Relaxed structures from a DFT study of interstitial Cl at the prismatic ⟨a⟩ edge dislocation in Ru (P63/mmc)

They can include metastable forms and reference structures, such as a clean host or a free molecule. Learned potentials proposed many of the starting structures, and made any amorphous part.

The host after the guest has left (Ru648), relaxed in PBEsol with the first 428 atoms held:
648
Lattice="36.5623 0 0 1.2785 27.9945 0 0 0 8.4954" pbc="T T T"
Ru 33.139 1.44 0.001
Ru 16.396 1.511 0.001
Ru 13.59 1.647 0.001
Ru 35.95 1.571 0.001
Ru 2.203 1.706 0.001
Ru 5.069 1.844 0.001
Ru 10.767 1.772 0.001
Ru 7.897 1.909 0.001
Ru 17.89 3.741 0.001
Ru 31.65 3.666 0.001
Ru 34.426 3.784 0.001
Ru 0.657 3.914 0.001
Ru 15.121 3.865 0.001
Ru 12.313 3.998 0.001
Ru 3.474 4.056 0.001
Ru 9.509 4.143 0.001
Ru 6.395 4.243 0.001
Ru 22.066 5.915 0.001
Ru 24.777 5.869 0.001
Ru 27.488 5.876 0.001
Ru 30.207 5.932 0.001
Ru 19.352 6 0.001
Ru 32.933 6.026 0.001
Ru 16.627 6.112 0.001
Ru 35.669 6.143 0.001
Ru 13.882 6.231 0.001
Ru 1.887 6.271 0.001
Ru 4.671 6.44 0
Ru 8.126 6.424 0.002
Ru 11.076 6.373 0.001
Ru 23.445 8.224 0.001
Ru 26.122 8.202 0.002
Ru 28.802 8.229 0.001
Ru 20.774 8.295 0.001
Ru 31.477 8.304 0.001
Ru 18.115 8.397 0.001
Ru 34.137 8.417 0.001
Ru 15.479 8.521 0.001
Ru 36.764 8.554 0.001
Ru 2.775 8.739 0.001
Ru 12.884 8.674 0.001
Ru 5.314 8.927 0
Ru 10.343 8.872 0.001
Ru 7.816 8.973 0
Ru 24.787 10.545 0.002
Ru 27.44 10.544 0.001
Ru 22.142 10.601 0.001
Ru 30.089 10.6 0.002
Ru 19.509 10.702 0.001
Ru 32.725 10.705 0.001
Ru 16.89 10.828 0.001
Ru 35.343 10.842 0.001
Ru 1.378 11.002 0.001
Ru 14.286 10.968 0.001
Ru 11.699 11.111 0
Ru 3.963 11.15 0
Ru 9.12 11.232 0
Ru 6.54 11.268 0
Ru 20.863 13.015 0.002
Ru 31.356 13.002 0.001
Ru 18.256 13.143 0.001
Ru 33.964 13.14 0.001
Ru 15.657 13.281 0.001
Ru 36.562 13.297 0.001
Ru 2.6 13.446 0.001
Ru 13.059 13.422 0.001
Ru 10.453 13.534 0
Ru 5.211 13.555 0
Ru 7.834 13.588 0
Ru 17.01 15.596 0.001
Ru 35.2 15.591 0.001
Ru 1.245 15.732 0.001
Ru 14.404 15.726 0.001
Ru 3.868 15.844 0.001
Ru 11.784 15.834 0.001
Ru 6.508 15.903 0
Ru 9.151 15.898 0
Ru 15.769 18.034 0.001
Ru 36.43 18.025 0.001
Ru 2.503 18.141 0.001
Ru 13.133 18.141 0.001
Ru 5.159 18.216 0.001
Ru 7.822 18.243 0
Ru 10.483 18.217 0.001
Ru 1.092 20.422 0.001
Ru 14.523 20.439 0.001
Ru 3.776 20.514 0.001
Ru 11.845 20.524 0.001
Ru 6.469 20.566 0.001
Ru 9.158 20.57 0.001
Ru 2.343 22.786 0.001
Ru 13.249 22.813 0.001
Ru 5.077 22.868 0.001
Ru 7.804 22.904 0.001
Ru 10.526 22.884 0.001
Ru 37.432 25.022 0.001
Ru 3.651 25.136 0.001
Ru 14.694 25.067 0.001
Ru 6.417 25.216 0.001
Ru 9.171 25.229 0.001
Ru 11.925 25.176 0.001
Ru 35.924 27.229 0.001
Ru 16.175 27.292 0.001
Ru 2.173 27.36 0.001
Ru 13.38 27.418 0.001
Ru 4.981 27.483 0.001
Ru 10.567 27.534 0.001
Ru 7.786 27.562 0.001
Ru 14.957 0.839 2.125
Ru 34.579 0.771 2.125
Ru 0.827 0.902 2.125
Ru 3.659 1.037 2.125
Ru 12.157 0.965 2.125
Ru 6.496 1.134 2.125
Ru 9.307 1.102 2.125
Ru 16.472 3.05 2.125
Ru 33.07 2.978 2.125
Ru 35.86 3.106 2.125
Ru 2.108 3.243 2.125
Ru 13.678 3.187 2.125
Ru 10.872 3.315 2.124
Ru 4.968 3.399 2.125
Ru 7.934 3.515 2.124
Ru 23.413 5.112 2.125
Ru 26.134 5.093 2.125
Ru 28.861 5.13 2.125
Ru 20.689 5.183 2.125
Ru 31.595 5.213 2.125
Ru 17.957 5.288 2.125
Ru 34.339 5.323 2.125
Ru 0.541 5.446 2.125
Ru 15.217 5.404 2.125
Ru 12.43 5.527 2.125
Ru 3.346 5.568 2.125
Ru 6.318 5.638 2.125
Ru 9.603 5.611 2.124
Ru 24.779 7.427 2.125
Ru 27.469 7.432 2.125
Ru 22.092 7.472 2.125
Ru 30.161 7.484 2.125
Ru 19.414 7.556 2.125
Ru 32.845 7.577 2.125
Ru 16.748 7.666 2.125
Ru 35.508 7.695 2.125
Ru 1.57 7.84 2.125
Ru 14.112 7.795 2.125
Ru 4.108 8.04 2.125
Ru 6.596 8.019 2.122
Ru 11.534 7.96 2.124
Ru 9.025 8.075 2.125
Ru 23.453 9.779 2.125
Ru 26.115 9.755 2.125
Ru 28.778 9.782 2.125
Ru 20.803 9.855 2.125
Ru 31.433 9.858 2.125
Ru 18.169 9.961 2.125
Ru 34.069 9.974 2.125
Ru 15.552 10.085 2.125
Ru 36.681 10.11 2.125
Ru 12.957 10.219 2.124
Ru 2.706 10.267 2.124
Ru 5.28 10.43 2.124
Ru 10.38 10.374 2.124
Ru 7.823 10.495 2.124
Ru 22.152 12.162 2.125
Ru 30.068 12.155 2.125
Ru 19.533 12.269 2.125
Ru 32.691 12.267 2.125
Ru 16.926 12.399 2.125
Ru 35.298 12.409 2.125
Ru 14.328 12.541 2.125
Ru 1.331 12.571 2.125
Ru 3.927 12.704 2.124
Ru 11.735 12.678 2.124
Ru 6.529 12.803 2.124
Ru 9.135 12.777 2.124
Ru 18.28 14.714 2.125
Ru 33.936 14.703 2.125
Ru 15.679 14.852 2.125
Ru 36.534 14.86 2.125
Ru 2.579 14.997 2.124
Ru 13.073 14.981 2.124
Ru 5.198 15.096 2.124
Ru 7.83 15.126 2.124
Ru 10.457 15.081 2.124
Ru 1.212 17.295 2.125
Ru 14.427 17.294 2.125
Ru 3.847 17.399 2.124
Ru 11.796 17.395 2.124
Ru 6.497 17.454 2.124
Ru 9.149 17.451 2.124
Ru 36.362 19.583 2.125
Ru 2.46 19.695 2.125
Ru 13.163 19.7 2.124
Ru 5.136 19.769 2.124
Ru 7.815 19.795 2.124
Ru 10.493 19.772 2.124
Ru 1.005 21.973 2.125
Ru 14.585 21.995 2.125
Ru 3.73 22.066 2.125
Ru 6.45 22.121 2.124
Ru 9.16 22.127 2.124
Ru 11.872 22.081 2.124
Ru 2.289 24.333 2.125
Ru 5.052 24.422 2.124
Ru 10.537 24.442 2.125
Ru 13.284 24.367 2.125
Ru 7.796 24.463 2.124
Ru 14.748 26.611 2.125
Ru 37.363 26.559 2.125
Ru 3.606 26.682 2.125
Ru 11.949 26.733 2.125
Ru 6.4 26.777 2.125
Ru 9.174 26.795 2.124
Ru 33.139 1.44 4.249
Ru 16.396 1.511 4.249
Ru 13.59 1.647 4.249
Ru 35.95 1.571 4.249
Ru 2.203 1.706 4.249
Ru 5.069 1.844 4.248
Ru 10.767 1.772 4.249
Ru 7.897 1.909 4.248
Ru 17.89 3.741 4.249
Ru 31.65 3.666 4.249
Ru 34.426 3.784 4.249
Ru 0.657 3.914 4.249
Ru 15.121 3.864 4.249
Ru 12.313 3.998 4.249
Ru 3.474 4.056 4.248
Ru 9.509 4.143 4.249
Ru 6.395 4.243 4.249
Ru 22.066 5.915 4.249
Ru 24.777 5.869 4.249
Ru 27.488 5.876 4.249
Ru 30.207 5.932 4.249
Ru 19.352 6 4.249
Ru 32.933 6.026 4.249
Ru 16.627 6.112 4.249
Ru 35.669 6.143 4.249
Ru 13.882 6.231 4.248
Ru 1.887 6.271 4.248
Ru 4.671 6.439 4.248
Ru 8.126 6.424 4.25
Ru 11.076 6.373 4.249
Ru 23.445 8.224 4.249
Ru 26.122 8.202 4.249
Ru 28.802 8.229 4.249
Ru 20.774 8.295 4.249
Ru 31.477 8.304 4.249
Ru 18.115 8.397 4.249
Ru 34.137 8.417 4.249
Ru 15.479 8.521 4.249
Ru 36.764 8.554 4.249
Ru 2.775 8.739 4.248
Ru 12.884 8.674 4.248
Ru 5.314 8.927 4.248
Ru 10.343 8.872 4.249
Ru 7.816 8.973 4.247
Ru 24.787 10.545 4.249
Ru 27.44 10.544 4.249
Ru 22.142 10.601 4.249
Ru 30.089 10.6 4.249
Ru 19.509 10.702 4.249
Ru 32.725 10.705 4.249
Ru 16.89 10.828 4.249
Ru 35.343 10.842 4.249
Ru 1.378 11.002 4.248
Ru 14.286 10.968 4.249
Ru 11.699 11.111 4.248
Ru 3.963 11.15 4.248
Ru 9.12 11.232 4.248
Ru 6.54 11.268 4.248
Ru 20.863 13.015 4.249
Ru 31.356 13.002 4.249
Ru 18.256 13.143 4.249
Ru 33.964 13.14 4.249
Ru 15.657 13.281 4.249
Ru 36.562 13.297 4.249
Ru 2.6 13.446 4.248
Ru 13.059 13.422 4.248
Ru 10.453 13.534 4.248
Ru 5.211 13.555 4.248
Ru 7.834 13.588 4.248
Ru 17.01 15.596 4.249
Ru 35.2 15.591 4.249
Ru 1.245 15.732 4.248
Ru 14.404 15.726 4.248
Ru 3.868 15.844 4.248
Ru 11.784 15.834 4.248
Ru 6.508 15.903 4.248
Ru 9.151 15.898 4.248
Ru 15.769 18.034 4.249
Ru 36.43 18.025 4.249
Ru 2.503 18.141 4.248
Ru 13.133 18.141 4.248
Ru 5.159 18.216 4.248
Ru 7.822 18.243 4.248
Ru 10.483 18.217 4.248
Ru 1.092 20.422 4.249
Ru 14.523 20.439 4.248
Ru 3.776 20.514 4.248
Ru 11.845 20.524 4.248
Ru 6.469 20.566 4.248
Ru 9.158 20.57 4.248
Ru 2.343 22.786 4.249
Ru 13.249 22.813 4.248
Ru 5.077 22.868 4.248
Ru 7.804 22.904 4.248
Ru 10.526 22.884 4.248
Ru 37.432 25.022 4.249
Ru 3.651 25.136 4.249
Ru 14.694 25.067 4.249
Ru 6.417 25.216 4.248
Ru 9.171 25.229 4.248
Ru 11.925 25.176 4.248
Ru 35.924 27.229 4.249
Ru 16.175 27.292 4.249
Ru 2.173 27.36 4.249
Ru 13.38 27.418 4.249
Ru 4.981 27.483 4.249
Ru 10.567 27.534 4.248
Ru 7.786 27.562 4.248
Ru 14.957 0.839 6.372
Ru 34.579 0.771 6.373
Ru 0.827 0.902 6.372
Ru 3.659 1.037 6.372
Ru 12.157 0.965 6.373
Ru 6.496 1.134 6.372
Ru 9.307 1.102 6.372
Ru 16.472 3.05 6.373
Ru 33.07 2.978 6.373
Ru 35.86 3.106 6.372
Ru 2.108 3.243 6.372
Ru 13.678 3.187 6.373
Ru 10.872 3.315 6.372
Ru 4.968 3.399 6.372
Ru 7.934 3.515 6.372
Ru 23.413 5.112 6.373
Ru 26.134 5.093 6.373
Ru 28.861 5.13 6.373
Ru 20.689 5.183 6.373
Ru 31.595 5.213 6.373
Ru 17.957 5.288 6.373
Ru 34.339 5.323 6.372
Ru 0.541 5.446 6.372
Ru 15.217 5.404 6.373
Ru 12.43 5.527 6.373
Ru 3.346 5.568 6.373
Ru 6.318 5.638 6.373
Ru 9.602 5.611 6.372
Ru 24.779 7.427 6.373
Ru 27.469 7.432 6.373
Ru 22.092 7.472 6.373
Ru 30.161 7.484 6.373
Ru 19.414 7.556 6.373
Ru 32.845 7.577 6.372
Ru 16.748 7.666 6.373
Ru 35.508 7.695 6.373
Ru 1.57 7.84 6.373
Ru 14.112 7.795 6.372
Ru 4.108 8.04 6.372
Ru 6.596 8.019 6.37
Ru 11.534 7.96 6.372
Ru 9.025 8.075 6.372
Ru 23.453 9.779 6.373
Ru 26.115 9.755 6.373
Ru 28.778 9.782 6.373
Ru 20.803 9.855 6.373
Ru 31.433 9.858 6.373
Ru 18.169 9.961 6.373
Ru 34.069 9.974 6.373
Ru 15.552 10.085 6.372
Ru 36.681 10.11 6.372
Ru 12.957 10.219 6.372
Ru 2.706 10.267 6.372
Ru 5.28 10.43 6.371
Ru 10.38 10.374 6.372
Ru 7.823 10.495 6.371
Ru 22.152 12.162 6.373
Ru 30.068 12.155 6.373
Ru 19.533 12.269 6.373
Ru 32.691 12.267 6.373
Ru 16.926 12.399 6.372
Ru 35.298 12.409 6.372
Ru 14.328 12.541 6.372
Ru 1.331 12.571 6.372
Ru 3.927 12.704 6.372
Ru 11.735 12.678 6.372
Ru 6.529 12.803 6.371
Ru 9.135 12.777 6.371
Ru 18.28 14.714 6.372
Ru 33.936 14.703 6.373
Ru 15.679 14.852 6.372
Ru 36.534 14.86 6.372
Ru 2.579 14.997 6.372
Ru 13.073 14.981 6.372
Ru 5.198 15.096 6.371
Ru 7.83 15.126 6.372
Ru 10.457 15.081 6.371
Ru 1.212 17.295 6.372
Ru 14.427 17.294 6.372
Ru 3.847 17.399 6.372
Ru 11.796 17.395 6.372
Ru 6.497 17.454 6.372
Ru 9.149 17.451 6.372
Ru 36.362 19.583 6.372
Ru 2.46 19.695 6.372
Ru 13.163 19.7 6.372
Ru 5.136 19.769 6.372
Ru 7.815 19.795 6.372
Ru 10.493 19.772 6.372
Ru 1.005 21.973 6.372
Ru 14.585 21.995 6.372
Ru 3.73 22.066 6.372
Ru 6.45 22.121 6.372
Ru 9.16 22.127 6.372
Ru 11.872 22.081 6.372
Ru 2.289 24.333 6.372
Ru 5.052 24.422 6.372
Ru 10.537 24.442 6.372
Ru 13.284 24.367 6.372
Ru 7.796 24.463 6.372
Ru 14.748 26.611 6.372
Ru 37.363 26.559 6.372
Ru 3.606 26.682 6.372
Ru 11.949 26.733 6.372
Ru 6.4 26.777 6.372
Ru 9.174 26.795 6.372
Ru 24.766 1.202 0.001
Ru 27.54 1.221 0.001
Ru 21.99 1.262 0.001
Ru 30.334 1.317 0.001
Ru 19.191 1.385 0.001
Ru 26.142 3.534 0.002
Ru 20.654 3.629 0.001
Ru 23.401 3.553 0.001
Ru 28.888 3.576 0.001
Ru 23.479 12.915 0.002
Ru 26.106 12.871 0.002
Ru 28.738 12.902 0.002
Ru 24.801 15.219 0.002
Ru 27.407 15.195 0.002
Ru 22.201 15.317 0.001
Ru 30.009 15.295 0.002
Ru 32.605 15.429 0.001
Ru 19.609 15.453 0.001
Ru 26.112 17.502 0.002
Ru 23.556 17.62 0.002
Ru 28.655 17.571 0.002
Ru 31.23 17.734 0.002
Ru 20.979 17.775 0.002
Ru 18.385 17.91 0.001
Ru 33.817 17.889 0.001
Ru 24.908 19.924 0.002
Ru 22.4 20.034 0.002
Ru 27.335 19.977 0.002
Ru 29.826 19.961 0.001
Ru 19.824 20.199 0.001
Ru 32.366 20.16 0.001
Ru 17.189 20.329 0.001
Ru 34.991 20.304 0.001
Ru 24.336 22.386 0.002
Ru 27.638 22.357 0.002
Ru 30.594 22.431 0.001
Ru 21.509 22.468 0.001
Ru 18.721 22.591 0.001
Ru 33.4 22.553 0.001
Ru 15.981 22.707 0.001
Ru 36.162 22.676 0.001
Ru 26.012 24.477 0.002
Ru 28.975 24.603 0.001
Ru 23.066 24.681 0.002
Ru 20.261 24.808 0.001
Ru 31.833 24.756 0.002
Ru 17.467 24.945 0.001
Ru 34.643 24.894 0.001
Ru 24.633 26.892 0.001
Ru 27.444 26.863 0.002
Ru 21.782 27.03 0.001
Ru 30.282 26.962 0.002
Ru 33.113 27.097 0.001
Ru 18.982 27.156 0.001
Ru 26.153 0.435 2.125
Ru 23.372 0.461 2.125
Ru 28.959 0.516 2.125
Ru 20.56 0.577 2.125
Ru 31.766 0.639 2.125
Ru 17.764 0.703 2.125
Ru 22.015 2.82 2.125
Ru 24.768 2.768 2.125
Ru 27.522 2.782 2.125
Ru 19.246 2.928 2.125
Ru 30.288 2.863 2.125
Ru 24.786 12.099 2.125
Ru 27.43 12.095 2.125
Ru 26.103 14.409 2.126
Ru 28.726 14.444 2.126
Ru 23.483 14.461 2.125
Ru 20.877 14.573 2.125
Ru 31.336 14.553 2.125
Ru 27.395 16.73 2.126
Ru 24.816 16.764 2.126
Ru 29.972 16.85 2.125
Ru 22.237 16.883 2.125
Ru 19.65 17.027 2.125
Ru 32.558 16.997 2.125
Ru 17.047 17.166 2.125
Ru 35.156 17.157 2.125
Ru 26.118 19.025 2.127
Ru 23.591 19.122 2.125
Ru 28.621 19.072 2.125
Ru 21.052 19.32 2.125
Ru 31.16 19.262 2.125
Ru 33.734 19.445 2.125
Ru 18.457 19.473 2.125
Ru 15.822 19.598 2.125
Ru 22.864 21.62 2.126
Ru 25.826 21.576 2.117
Ru 29.274 21.559 2.128
Ru 32.054 21.729 2.125
Ru 20.056 21.764 2.125
Ru 17.311 21.883 2.125
Ru 34.832 21.856 2.125
Ru 27.553 23.757 2.124
Ru 24.432 23.851 2.125
Ru 30.466 23.944 2.126
Ru 21.627 23.996 2.125
Ru 18.818 24.13 2.125
Ru 33.284 24.086 2.125
Ru 36.076 24.215 2.125
Ru 16.049 24.254 2.125
Ru 26.043 26.086 2.125
Ru 23.174 26.222 2.125
Ru 28.872 26.155 2.126
Ru 20.35 26.347 2.125
Ru 31.738 26.293 2.125
Ru 34.553 26.429 2.125
Ru 17.543 26.484 2.125
Ru 24.766 1.202 4.249
Ru 27.54 1.221 4.249
Ru 21.99 1.262 4.249
Ru 30.334 1.317 4.249
Ru 19.191 1.385 4.249
Ru 26.142 3.534 4.249
Ru 20.654 3.629 4.249
Ru 23.401 3.553 4.249
Ru 28.888 3.576 4.249
Ru 23.479 12.915 4.249
Ru 26.106 12.871 4.249
Ru 28.739 12.902 4.249
Ru 24.801 15.219 4.25
Ru 27.407 15.195 4.25
Ru 22.201 15.317 4.249
Ru 30.01 15.295 4.249
Ru 32.605 15.429 4.249
Ru 19.609 15.453 4.249
Ru 26.113 17.502 4.25
Ru 23.556 17.62 4.249
Ru 28.656 17.569 4.25
Ru 31.23 17.733 4.249
Ru 20.979 17.775 4.249
Ru 18.385 17.91 4.249
Ru 33.817 17.889 4.249
Ru 24.909 19.925 4.248
Ru 22.4 20.033 4.25
Ru 29.827 19.96 4.248
Ru 19.824 20.199 4.249
Ru 32.366 20.16 4.249
Ru 17.189 20.329 4.249
Ru 34.991 20.304 4.249
Ru 24.345 22.385 4.25
Ru 27.626 22.358 4.247
Ru 30.597 22.43 4.249
Ru 21.509 22.468 4.249
Ru 18.722 22.591 4.249
Ru 33.399 22.553 4.249
Ru 15.981 22.707 4.249
Ru 36.162 22.676 4.249
Ru 26.01 24.481 4.25
Ru 28.973 24.6 4.25
Ru 23.068 24.679 4.249
Ru 20.261 24.808 4.249
Ru 31.833 24.756 4.249
Ru 17.467 24.945 4.249
Ru 34.643 24.894 4.249
Ru 24.633 26.893 4.249
Ru 27.444 26.863 4.249
Ru 21.783 27.029 4.249
Ru 30.282 26.962 4.249
Ru 33.113 27.097 4.249
Ru 18.982 27.156 4.249
Ru 27.339 19.976 4.252
Ru 26.153 0.435 6.373
Ru 23.372 0.461 6.373
Ru 28.959 0.516 6.373
Ru 20.56 0.577 6.373
Ru 31.766 0.639 6.373
Ru 17.764 0.703 6.373
Ru 22.015 2.82 6.373
Ru 24.769 2.768 6.373
Ru 27.522 2.782 6.373
Ru 19.246 2.928 6.373
Ru 30.288 2.863 6.373
Ru 24.786 12.099 6.373
Ru 27.43 12.095 6.373
Ru 26.102 14.409 6.373
Ru 28.726 14.444 6.373
Ru 23.483 14.461 6.373
Ru 20.877 14.572 6.373
Ru 31.336 14.553 6.373
Ru 27.395 16.731 6.373
Ru 24.816 16.764 6.373
Ru 29.972 16.85 6.374
Ru 22.237 16.883 6.373
Ru 19.65 17.027 6.373
Ru 32.558 16.997 6.373
Ru 17.047 17.166 6.373
Ru 35.155 17.157 6.373
Ru 26.118 19.025 6.373
Ru 23.591 19.121 6.372
Ru 28.621 19.072 6.373
Ru 21.051 19.32 6.373
Ru 31.16 19.262 6.373
Ru 33.734 19.445 6.373
Ru 18.457 19.473 6.373
Ru 15.822 19.598 6.372
Ru 22.864 21.62 6.372
Ru 25.826 21.577 6.38
Ru 29.273 21.559 6.371
Ru 32.054 21.729 6.373
Ru 20.057 21.764 6.373
Ru 17.311 21.883 6.373
Ru 34.832 21.856 6.373
Ru 27.552 23.755 6.373
Ru 24.432 23.85 6.373
Ru 30.466 23.944 6.373
Ru 21.627 23.996 6.372
Ru 18.818 24.13 6.372
Ru 33.284 24.086 6.373
Ru 36.075 24.215 6.373
Ru 16.049 24.254 6.373
Ru 26.043 26.085 6.373
Ru 23.174 26.222 6.373
Ru 28.872 26.155 6.372
Ru 20.35 26.347 6.372
Ru 31.737 26.293 6.373
Ru 34.553 26.428 6.373
Ru 17.544 26.484 6.373

The defect in the perfect supercell (ClRu256), relaxed in PBEsol with the first 40 atoms held:
257
Lattice="21.528 0 0 10.764 18.6438 0 0 0 8.4954" pbc="T T T"
Ru 13.453 1.553 0
Ru 13.453 6.214 0
Ru 9.417 8.544 0
Ru 17.49 8.544 0
Ru 21.526 10.874 0
Ru 24.217 10.874 0
Ru 26.908 10.874 0
Ru 22.872 13.205 0
Ru 25.563 13.205 0
Ru 24.217 15.535 0
Ru 13.457 3.108 2.124
Ru 12.111 5.439 2.124
Ru 14.802 5.439 2.124
Ru 10.766 7.769 2.124
Ru 13.457 7.769 2.124
Ru 16.148 7.769 2.124
Ru 6.729 10.1 2.124
Ru 20.184 10.1 2.124
Ru 24.221 12.43 2.124
Ru 24.221 17.091 2.124
Ru 13.453 1.553 4.248
Ru 13.453 6.214 4.248
Ru 9.417 8.544 4.248
Ru 17.49 8.544 4.248
Ru 21.526 10.874 4.248
Ru 24.217 10.874 4.248
Ru 26.908 10.874 4.248
Ru 22.872 13.205 4.248
Ru 25.563 13.205 4.248
Ru 24.217 15.535 4.248
Ru 13.457 3.108 6.372
Ru 12.111 5.439 6.372
Ru 14.802 5.439 6.372
Ru 10.766 7.769 6.372
Ru 13.457 7.769 6.372
Ru 16.148 7.769 6.372
Ru 6.729 10.1 6.372
Ru 20.184 10.1 6.372
Ru 24.221 12.43 6.372
Ru 24.221 17.091 6.372
Ru 10.771 1.556 0
Ru 16.135 1.556 -0.001
Ru 4.054 3.912 0.003
Ru 6.739 3.895 -0.001
Ru 12.11 3.885 0
Ru 14.796 3.885 -0.001
Ru 17.481 3.888 0
Ru 22.852 3.912 0.004
Ru 5.388 6.228 0.003
Ru 8.079 6.22 0
Ru 10.765 6.215 0
Ru 16.141 6.215 0
Ru 21.518 6.228 0.002
Ru 24.217 6.231 0.003
Ru 6.73 8.549 0.001
Ru 12.108 8.541 -0.001
Ru 14.798 8.541 0
Ru 20.177 8.549 0
Ru 22.871 8.552 0.002
Ru 25.564 8.552 0.002
Ru 8.069 10.869 0.001
Ru 10.76 10.865 -0.001
Ru 13.453 10.864 0
Ru 18.838 10.869 0
Ru 9.408 13.191 0.001
Ru 17.498 13.191 0.002
Ru 20.187 13.2 0.002
Ru 28.248 13.2 0.002
Ru 10.747 15.503 0.002
Ru 16.159 15.503 0.004
Ru 18.85 15.527 0.003
Ru 21.533 15.532 0.002
Ru 26.901 15.533 0.002
Ru 29.586 15.528 0.003
Ru 17.524 17.869 0.002
Ru 20.197 17.865 0.002
Ru 22.878 17.867 0
Ru 25.557 17.867 0.001
Ru 28.237 17.865 0.001
Ru 30.909 17.869 0.002
Ru 1.213 0.853 2.041
Ru 4.172 0.854 2.042
Ru 13.456 16.937 2.042
Ru 6.747 0.788 2.124
Ru 9.44 0.778 2.123
Ru 12.116 0.78 2.123
Ru 14.797 0.779 2.123
Ru 17.474 0.778 2.124
Ru 20.166 0.79 2.121
Ru 5.401 3.118 2.124
Ru 8.09 3.117 2.123
Ru 10.771 3.111 2.124
Ru 16.142 3.111 2.124
Ru 18.825 3.117 2.122
Ru 21.509 3.118 2.123
Ru 2.694 3.179 2.098
Ru 9.425 5.442 2.124
Ru 17.489 5.443 2.123
Ru 4.049 5.465 2.122
Ru 6.74 5.456 2.123
Ru 20.174 5.455 2.124
Ru 22.864 5.466 2.122
Ru 5.389 7.783 2.123
Ru 8.079 7.773 2.123
Ru 18.835 7.773 2.123
Ru 21.524 7.782 2.124
Ru 24.221 7.783 2.125
Ru 9.419 10.095 2.123
Ru 12.11 10.093 2.124
Ru 14.803 10.094 2.123
Ru 17.495 10.094 2.123
Ru 22.875 10.104 2.124
Ru 25.566 10.105 2.124
Ru 8.066 12.42 2.123
Ru 10.756 12.414 2.124
Ru 13.457 12.414 2.122
Ru 16.157 12.413 2.124
Ru 18.848 12.419 2.124
Ru 21.534 12.428 2.124
Ru 26.908 12.428 2.124
Ru 9.402 14.738 2.122
Ru 12.113 14.739 2.121
Ru 14.8 14.738 2.123
Ru 17.512 14.737 2.122
Ru 20.196 14.754 2.125
Ru 22.88 14.758 2.124
Ru 25.562 14.758 2.124
Ru 28.246 14.754 2.125
Ru 10.707 17.057 2.095
Ru 16.21 17.056 2.097
Ru 18.867 17.087 2.122
Ru 21.544 17.088 2.123
Ru 26.899 17.089 2.123
Ru 29.574 17.087 2.122
Cl 2.69 0 3.418
Ru 8.092 1.554 4.246
Ru 10.772 1.555 4.248
Ru 16.134 1.556 4.248
Ru 18.815 1.554 4.247
Ru 4.058 3.949 4.249
Ru 6.738 3.9 4.246
Ru 9.425 3.888 4.247
Ru 12.111 3.885 4.248
Ru 14.796 3.885 4.248
Ru 17.481 3.888 4.246
Ru 20.169 3.9 4.246
Ru 22.849 3.948 4.247
Ru 5.393 6.243 4.248
Ru 8.079 6.22 4.248
Ru 10.765 6.215 4.248
Ru 16.141 6.215 4.248
Ru 18.828 6.221 4.248
Ru 21.514 6.243 4.249
Ru 12.108 8.54 4.248
Ru 14.799 8.54 4.248
Ru 6.73 8.551 4.248
Ru 20.176 8.551 4.248
Ru 22.869 8.554 4.249
Ru 25.565 8.555 4.248
Ru 8.067 10.868 4.249
Ru 10.76 10.864 4.248
Ru 13.453 10.864 4.246
Ru 16.147 10.864 4.248
Ru 18.839 10.867 4.248
Ru 9.397 13.18 4.25
Ru 12.099 13.187 4.246
Ru 14.808 13.186 4.245
Ru 17.509 13.18 4.249
Ru 20.189 13.197 4.249
Ru 28.245 13.198 4.248
Ru 10.719 15.482 4.245
Ru 16.189 15.483 4.246
Ru 18.859 15.522 4.25
Ru 21.536 15.532 4.248
Ru 26.898 15.531 4.248
Ru 29.574 15.521 4.249
Ru 17.558 17.854 4.249
Ru 20.212 17.862 4.248
Ru 22.88 17.866 4.248
Ru 25.555 17.866 4.249
Ru 28.222 17.861 4.25
Ru 30.877 17.855 4.245
Ru 5.429 1.581 4.266
Ru 21.473 1.582 4.265
Ru 2.692 1.874 4.35
Ru 24.217 6.241 4.25
Ru 13.452 15.475 4.265
Ru 11.831 17.706 4.349
Ru 15.078 17.707 4.348
Ru 1.331 0.788 6.377
Ru 4.055 0.787 6.377
Ru 6.759 0.779 6.374
Ru 9.436 0.779 6.372
Ru 12.116 0.778 6.372
Ru 14.798 0.779 6.372
Ru 17.478 0.778 6.372
Ru 20.156 0.779 6.374
Ru 5.4 3.133 6.375
Ru 8.084 3.114 6.37
Ru 10.771 3.111 6.371
Ru 16.143 3.111 6.371
Ru 18.828 3.114 6.369
Ru 21.514 3.132 6.372
Ru 2.69 3.178 6.436
Ru 9.425 5.442 6.371
Ru 17.489 5.442 6.371
Ru 4.046 5.47 6.381
Ru 6.738 5.452 6.372
Ru 20.177 5.452 6.371
Ru 22.866 5.469 6.381
Ru 5.389 7.783 6.375
Ru 8.078 7.773 6.372
Ru 18.835 7.772 6.372
Ru 21.525 7.783 6.375
Ru 24.221 7.785 6.374
Ru 9.419 10.096 6.372
Ru 12.111 10.094 6.371
Ru 14.803 10.094 6.371
Ru 17.494 10.095 6.372
Ru 22.875 10.104 6.373
Ru 25.566 10.104 6.373
Ru 8.065 12.419 6.374
Ru 10.759 12.416 6.371
Ru 13.457 12.418 6.369
Ru 16.155 12.417 6.371
Ru 18.848 12.419 6.375
Ru 21.534 12.428 6.373
Ru 26.908 12.428 6.373
Ru 9.399 14.739 6.38
Ru 12.098 14.736 6.374
Ru 14.815 14.735 6.372
Ru 17.515 14.738 6.381
Ru 20.198 14.752 6.373
Ru 22.879 14.758 6.373
Ru 25.563 14.758 6.373
Ru 28.244 14.753 6.374
Ru 10.705 17.056 6.436
Ru 13.458 17.072 6.377
Ru 16.207 17.054 6.435
Ru 18.869 17.082 6.38
Ru 21.544 17.088 6.375
Ru 26.897 17.088 6.374
Ru 29.573 17.084 6.38
Ru 5.411 1.571 8.437
Ru 21.498 1.573 8.439
Ru 13.456 15.501 8.439
Ru 2.689 1.574 8.468
Ru 8.088 1.558 8.495
Ru 18.817 1.558 8.494
Ru 9.425 3.888 8.494
Ru 20.167 3.897 8.492
Ru 18.828 6.22 8.494
Ru 16.146 10.866 8.494
Ru 12.104 13.186 8.494
Ru 14.804 13.187 8.492
Ru 12.088 17.855 8.468
Ru 14.817 17.855 8.468
